Relaxed point defects in Cu2HgSnTeS3 (Cm)

Each is one defect in a periodic cell, named by the atoms that it adds and removes. Nearby atoms may have rearranged, and its site needn't be the most stable one. Unless it was free, the lattice is the bulk crystal's, which may come from another functional.

One interstitial Co atom (CoCu12Hg6S18Sn6Te6, charge +3, atomic moments summing to 1.9 μB), loosely relaxed in r2SCAN:
49
Lattice="-3.9764 -8.1271 5.6616 3.9764 -8.1271 -5.6616 8.2226 -4.0635 5.6567" pbc="T T T"
Hg 2.1 -12.253 -2.639
S 4.182 -12.183 -1.321
Te 3.983 -8.116 -1.26
Cu 4.124 -5.845 -0.051
Cu 4.11 -10.35 0.007
Cu -0.013 -9.921 0.031
Cu 8.162 -9.884 0.001
Cu 0.094 -6.314 -0.032
Cu 0.08 -1.754 -0.016
Cu -0.026 -14.436 0.058
Cu 4.091 -13.993 0.054
S 6.109 -14.288 1.141
S 2.029 -14.119 1.123
S 10.229 -14.134 1.077
S 2.057 -10.273 1.087
S 10.136 -10.248 1.148
S 6.124 -10.071 1.09
S 6.112 -6.164 1.069
S 2.092 -5.973 1.069
S 2.052 -2.095 1.112
Hg 1.837 -8.122 2.428
Sn 6.004 -16.256 2.618
Hg 6.195 -12.146 2.634
Sn 5.99 -8.112 2.575
Sn 1.988 -4.041 2.617
Hg 2.124 -16.235 2.651
Sn 1.966 -12.189 2.654
Sn 10.06 -12.184 2.696
S 4.161 -16.238 4.254
S 0.099 -12.155 4.268
S 8.204 -12.196 4.288
S 4.2 -8.105 4.33
Te 4.084 -12.226 4.395
Te 0.012 -8.092 4.432
Te 8.076 -8.094 4.374
Te 4.091 -3.991 4.372
Te 8.047 -16.244 4.459
Cu 4.141 -10.023 5.621
Cu 4.123 -6.185 5.632
Cu 4.191 -14.465 5.666
Cu 0.113 -10.363 5.663
Co 5.752 -8.102 6.014
S 6.268 -10.231 6.731
S 6.179 -14.11 6.805
S 2.126 -10.072 6.763
Hg 6.374 -16.247 8.278
Hg 2.22 -12.211 8.269
Sn 6.075 -12.179 8.369
S 4.211 -12.142 9.95

One interstitial Co atom (CoCu12Hg6S18Sn6Te6, charge +1, atomic moments summing to 2 μB), loosely relaxed in r2SCAN:
49
Lattice="-3.9764 -8.1271 5.6616 3.9764 -8.1271 -5.6616 8.2226 -4.0635 5.6567" pbc="T T T"
Hg 6.142 -8.571 -2.8
S 3.904 -12.182 -1.266
Te 3.947 -8.101 -1.269
Cu 0.069 -14.405 -0.029
Cu 3.97 -14.068 0.034
Cu 0.095 -10.006 -0.029
Cu 8.138 -9.972 -0.017
Cu 4.116 -5.876 0.047
Cu 3.984 -10.313 0.077
Co 2.141 -12.203 0.265
S 10.187 -10.277 1.048
S 2.036 -6.038 1.028
S 2.022 -2.144 1.023
S 6.067 -14.321 1.061
S 6.09 -10.085 1.1
S 6.126 -6.203 1.123
S 1.986 -14.243 1.237
S 1.995 -10.184 1.263
Sn 5.943 -16.271 2.562
Hg 6.207 -12.22 2.591
Sn 10.104 -12.207 2.581
Sn 6.027 -8.152 2.62
Sn 1.788 -4.091 2.587
Sn 1.969 -12.23 2.832
Hg 2.188 -7.742 2.866
S 8.253 -12.259 4.197
S 4.189 -16.25 4.298
Te 8.14 -16.266 4.272
S 0.057 -12.218 4.304
S 4.22 -8.151 4.299
Te 3.97 -4.064 4.328
Te 4.14 -12.21 4.435
Te -0.025 -8.176 4.39
Te 8.164 -8.149 4.36
Cu 8.26 -10.444 5.562
Cu 4.146 -6.29 5.628
Cu 8.245 -5.85 5.557
Cu 4.196 -14.456 5.705
Cu 0.123 -10.413 5.686
Cu 4.194 -9.961 5.683
S 6.255 -14.174 6.744
S 6.25 -10.286 6.718
S 2.141 -10.106 6.744
S 6.211 -5.98 6.673
Hg 6.265 -8.108 8.102
Hg 6.293 -16.312 8.24
Sn 6.115 -12.22 8.249
Hg 2.172 -12.201 8.336
S 4.264 -12.157 9.861

One interstitial Co atom (CoCu12Hg6S18Sn6Te6, charge -1, atomic moments summing to 1.9 μB), loosely relaxed in r2SCAN:
49
Lattice="-3.9764 -8.1271 5.6616 3.9764 -8.1271 -5.6616 8.2226 -4.0635 5.6567" pbc="T T T"
Te 3.975 -8.165 -1.278
S 4.126 -11.953 -0.859
Cu 8.107 -10.031 -0.071
Cu 0.164 -7.308 -0.093
Cu 0.002 -10.085 0.024
Cu 4.073 -5.924 -0.009
Cu 0.108 -1.571 -0.004
Cu 4.023 -13.943 0.131
Cu 4.002 -10.161 0.435
S 10.177 -13.97 0.921
S 1.971 -6.395 0.905
S 6.091 -14.385 1.095
S 10.144 -10.219 1.065
S 1.958 -14.12 1.2
S 6.149 -9.931 1.191
S 6.102 -6.221 1.171
S 2.055 -1.893 1.173
S 1.902 -10.173 1.349
Co -0.001 -5.374 1.289
Hg 5.981 -12.156 2.463
Sn 10.163 -12.2 2.528
Hg -1.696 -3.987 2.593
Sn 6.123 -16.275 2.665
Sn 1.874 -12.188 2.723
Sn 1.399 -3.83 2.66
Hg 2.251 -16.166 2.787
Hg 10.227 -8.316 2.791
Sn 6.177 -8.072 2.807
Hg 2.208 -7.953 2.856
S 8.164 -12.644 3.853
Te 3.785 -4.069 4.201
S 4.281 -16.254 4.32
Te 8.323 -16.319 4.286
Te 4.045 -12.262 4.398
S 0.077 -12.159 4.406
S 4.255 -8.128 4.363
Te -0.039 -8.032 4.471
Te 8.213 -8.046 4.673
Cu 4.202 -10.006 5.634
Cu 4.139 -6.217 5.63
Cu 8.214 -18.508 5.652
Cu 0.098 -10.304 5.747
Cu 4.183 -14.468 5.771
S 6.339 -10.611 6.505
S 6.215 -14.308 6.843
S 2.183 -10.064 6.777
Sn 6.165 -12.309 8.279
Hg 2.071 -12.177 8.356
S 4.241 -12.115 9.792

One interstitial Co atom (CoCu12Hg6S18Sn6Te6, charge -3, atomic moments summing to 1.9 μB), loosely relaxed in r2SCAN:
49
Lattice="-3.9764 -8.1271 5.6616 3.9764 -8.1271 -5.6616 8.2226 -4.0635 5.6567" pbc="T T T"
Hg 2.208 -12.227 -2.373
Te 4.001 -8.187 -1.267
S 4.282 -12.223 -0.873
Cu 8.057 -10.113 -0.106
Cu 0.087 -6.208 -0.101
Cu 0.143 -1.68 -0.097
Cu 4.238 -5.903 0.03
Cu 4.007 -14.215 0.101
Cu 0.003 -9.904 0.108
Cu -0.048 -14.485 0.216
Cu 4.093 -10.292 0.246
S 2.201 -1.951 0.949
S 2.168 -6.037 0.968
S 6.101 -14.37 1.144
S 10.012 -10.445 1.12
S 6.204 -6.224 1.142
S 1.977 -14.211 1.219
S 2.02 -10.219 1.228
S 6.153 -10.102 1.228
Sn 1.254 -3.984 2.27
Hg -1.374 -12.485 2.493
Sn 6.074 -16.331 2.61
Sn 10.093 -12.372 2.639
Hg 1.974 -7.934 2.62
Hg 2.171 -16.409 2.677
Hg 6.207 -12.29 2.726
Sn 2.193 -12.213 2.7
Sn 6.081 -8.118 2.662
Hg 6.118 -4.032 2.95
Te -0.264 -8.076 4.146
S 4.134 -8.065 4.141
Te 3.653 -4.056 4.081
Te 8.375 -8.011 4.165
S 4.222 -16.331 4.254
S 0.315 -12.206 4.347
S 8.277 -12.219 4.326
Te 8.073 -16.289 4.519
Te 4.247 -12.226 4.665
Cu 0.214 -10.25 5.519
Cu 4.064 -6.191 5.489
Cu 4.202 -9.787 5.601
Cu 4.281 -14.614 5.741
S 6.162 -5.958 6.526
S 6.287 -9.85 6.591
Co 7.276 -7.876 6.552
S 2.188 -10.067 6.714
S 6.282 -14.487 6.855
Sn 5.783 -12.127 7.838
S 4.289 -12.03 9.938

One interstitial Co atom (CoCu12Hg6S18Sn6Te6, charge -2, atomic moments summing to 1 μB), loosely relaxed in r2SCAN:
49
Lattice="-3.9764 -8.1271 5.6616 3.9764 -8.1271 -5.6616 8.2226 -4.0635 5.6567" pbc="T T T"
Hg 5.632 -8.2 -3.32
S 4.119 -12.179 -1.375
Te 3.884 -8.188 -1.254
Cu 7.95 -9.893 -0.101
Cu 0.109 -14.331 -0.037
Cu 4.111 -14.015 -0.05
Cu 0.118 -10.068 0.043
Cu 0.009 -1.8 0.026
Cu 4.082 -10.395 0.058
Cu 0.02 -6.327 0.075
Cu 4.094 -5.987 0.062
S 10.163 -9.779 0.724
S 6.146 -14.294 1.048
S 2.105 -14.116 1.094
S 10.203 -14.144 1.143
S 2.076 -2.245 1.055
S 2.079 -10.283 1.213
S 6.085 -10.163 1.207
S 6.082 -6.173 1.234
S 2.052 -6.071 1.173
Hg -1.707 -4.072 2.429
Sn 6.022 -16.265 2.512
Sn 9.929 -11.989 2.533
Sn 2.003 -12.246 2.706
Sn 6.079 -8.178 2.669
Sn 1.998 -4.116 2.675
Hg -1.814 -12.27 2.792
Hg 6.358 -12.325 2.77
Hg 2.112 -8.173 2.785
S 3.775 -16.263 4.074
Te 8.336 -16.234 4.177
S 4.22 -8.138 4.277
S 0.197 -12.257 4.388
Te 4.119 -12.235 4.431
Te -0.089 -8.131 4.368
Te 8.167 -8.149 4.408
Te 4.126 -4.07 4.4
S 8.255 -12.27 4.462
Co 5.729 -16.283 4.987
Cu 3.986 -14.545 5.603
Cu 0.144 -10.355 5.622
Cu 4.214 -9.959 5.649
Cu 4.248 -6.322 5.672
S 6.18 -14.688 6.426
S 2.164 -10.121 6.726
S 6.197 -10.236 6.796
Sn 6.015 -12.425 8.103
Hg 2.397 -12.106 8.422
S 4.338 -12.141 10.046

One interstitial Co atom (CoCu12Hg6S18Sn6Te6, atomic moments summing to 2.8 μB), loosely relaxed in r2SCAN:
49
Lattice="-3.9764 -8.1271 5.6616 3.9764 -8.1271 -5.6616 8.2226 -4.0635 5.6567" pbc="T T T"
Hg 6.181 -8.726 -2.804
Te 3.972 -8.229 -1.273
S 3.805 -12.192 -0.789
Cu 0.101 -10.125 -0.083
Cu 8.065 -10.051 -0.072
Cu 4.232 -5.962 -0.029
Cu 3.862 -14.157 0.309
Co 1.978 -12.206 0.38
Cu 3.886 -10.249 0.356
S 2.099 -2.034 0.846
S 2.132 -6.12 0.873
S 10.135 -10.268 0.986
S 6.027 -14.351 1.117
S 6.066 -10.066 1.153
S 6.162 -6.203 1.152
S 1.807 -14.276 1.393
S 1.837 -10.163 1.434
Sn 1.492 -4.077 2.231
Hg -1.359 -3.991 2.401
Sn 10.154 -12.217 2.508
Sn 6.018 -16.285 2.638
Hg 6.247 -12.231 2.603
Sn 6.051 -8.13 2.662
Hg 6.019 -4.057 2.777
Sn 1.983 -12.241 2.916
Hg 2.198 -7.56 2.877
Te 8.408 -16.271 4.041
S 8.306 -12.31 4.148
Te 3.671 -4.073 4.168
S 4.205 -16.266 4.318
S 0.059 -12.23 4.343
S 4.22 -8.137 4.308
Te 8.18 -8.152 4.356
Te -0.017 -8.065 4.391
Te 4.179 -12.196 4.465
Cu 8.296 -10.5 5.517
Cu 8.245 -5.797 5.487
Cu 8.263 -18.359 5.561
Cu 0.22 -10.35 5.609
Cu 4.072 -6.218 5.578
Cu 4.214 -14.456 5.716
Cu 4.202 -9.931 5.719
S 6.164 -5.934 6.572
S 6.276 -14.21 6.728
S 6.28 -10.312 6.673
S 2.156 -10.088 6.766
Hg 6.31 -16.342 8.222
Sn 6.142 -12.211 8.21
S 4.255 -12.106 9.788
